Relaxed structures: F-43m CuCl(110) on R-3m B6P(10-11)

4 cells of CuCl(110) on 3 of B6P(10-11), with [001] along [1-10-1]; the film is strained by −1.2% and −2.9% in the plane and +2.6% along its normal. The learned potential PET-MAD placed the film on the substrate, for up to three pairs of terminations. DFT then relaxed up to 6 Å on each side of the interface, with the rest of the substrate held and the rest of the film rigid, and the same atoms of each slab alone.

The strained slab of F-43m CuCl(110) alone (48 Cl and 48 Cu atoms), relaxed in r2SCAN+rVV10:
96
Lattice="5.2341 0 0 0.2464 14.7149 0 0 0 35.84" pbc="T T F"
Cl 3.41 1.767 7.108
Cl 3.475 5.443 7.112
Cl 3.526 9.124 7.108
Cl 3.594 12.801 7.109
Cu 4.253 3.58 8.214
Cu 4.314 7.266 8.206
Cu 4.375 10.937 8.207
Cu 4.439 14.619 8.203
Cu 2.669 1.781 9.203
Cu 2.735 5.464 9.206
Cu 2.792 9.139 9.207
Cu 2.859 12.821 9.205
Cl 0.988 3.632 9.304
Cl 1.047 7.31 9.302
Cl 1.109 10.99 9.301
Cl 1.171 14.667 9.299
Cu 4.552 3.528 10.791
Cu 4.603 7.211 10.781
Cu 4.668 10.89 10.781
Cu 4.729 14.567 10.779
Cl 3.227 1.733 11.369
Cl 3.291 5.412 11.371
Cl 3.351 9.093 11.371
Cl 3.412 12.771 11.37
Cu 1.767 1.707 13.092
Cl 0.409 3.571 13.095
Cu 1.829 5.385 13.092
Cl 0.47 7.25 13.095
Cu 1.891 9.064 13.092
Cl 0.532 10.929 13.095
Cu 1.952 12.743 13.092
Cl 0.594 14.607 13.095
Cl 2.995 1.732 15.028
Cu 4.415 3.546 15.025
Cl 3.057 5.411 15.028
Cu 4.477 7.225 15.025
Cl 3.118 9.089 15.028
Cu 4.538 10.903 15.025
Cl 3.18 12.768 15.028
Cu 4.6 14.582 15.025
Cu 1.767 1.707 16.957
Cl 0.409 3.571 16.96
Cu 1.829 5.385 16.957
Cl 0.47 7.25 16.96
Cu 1.891 9.064 16.957
Cl 0.532 10.929 16.96
Cu 1.952 12.743 16.957
Cl 0.594 14.607 16.96
Cl 2.995 1.732 18.893
Cu 4.415 3.546 18.89
Cl 3.057 5.411 18.893
Cu 4.477 7.225 18.89
Cl 3.118 9.089 18.893
Cu 4.538 10.903 18.89
Cl 3.18 12.768 18.893
Cu 4.6 14.582 18.89
Cu 1.767 1.707 20.822
Cl 0.409 3.571 20.825
Cu 1.829 5.385 20.822
Cl 0.47 7.25 20.825
Cu 1.891 9.064 20.822
Cl 0.532 10.929 20.825
Cu 1.952 12.743 20.822
Cl 0.594 14.607 20.825
Cl 2.995 1.732 22.758
Cu 4.415 3.546 22.755
Cl 3.057 5.411 22.758
Cu 4.477 7.225 22.755
Cl 3.118 9.089 22.758
Cu 4.538 10.903 22.755
Cl 3.18 12.768 22.758
Cu 4.6 14.582 22.755
Cl 0.63 3.574 24.492
Cl 0.692 7.252 24.492
Cl 0.754 10.931 24.492
Cl 0.815 14.61 24.492
Cu 1.867 1.705 25.056
Cu 1.929 5.384 25.056
Cu 1.991 9.063 25.056
Cu 2.052 12.741 25.056
Cl 3.533 1.755 26.536
Cl 3.594 5.434 26.536
Cl 3.656 9.113 26.536
Cl 3.718 12.791 26.536
Cu 5.229 3.577 26.655
Cu 5.29 7.255 26.655
Cu 5.352 10.934 26.655
Cu 5.413 14.613 26.655
Cu 1.552 1.713 27.629
Cu 1.614 5.392 27.629
Cu 1.676 9.071 27.629
Cu 1.737 12.75 27.629
Cl 0.796 3.573 28.731
Cl 0.857 7.251 28.731
Cl 0.919 10.93 28.731
Cl 0.98 14.609 28.731
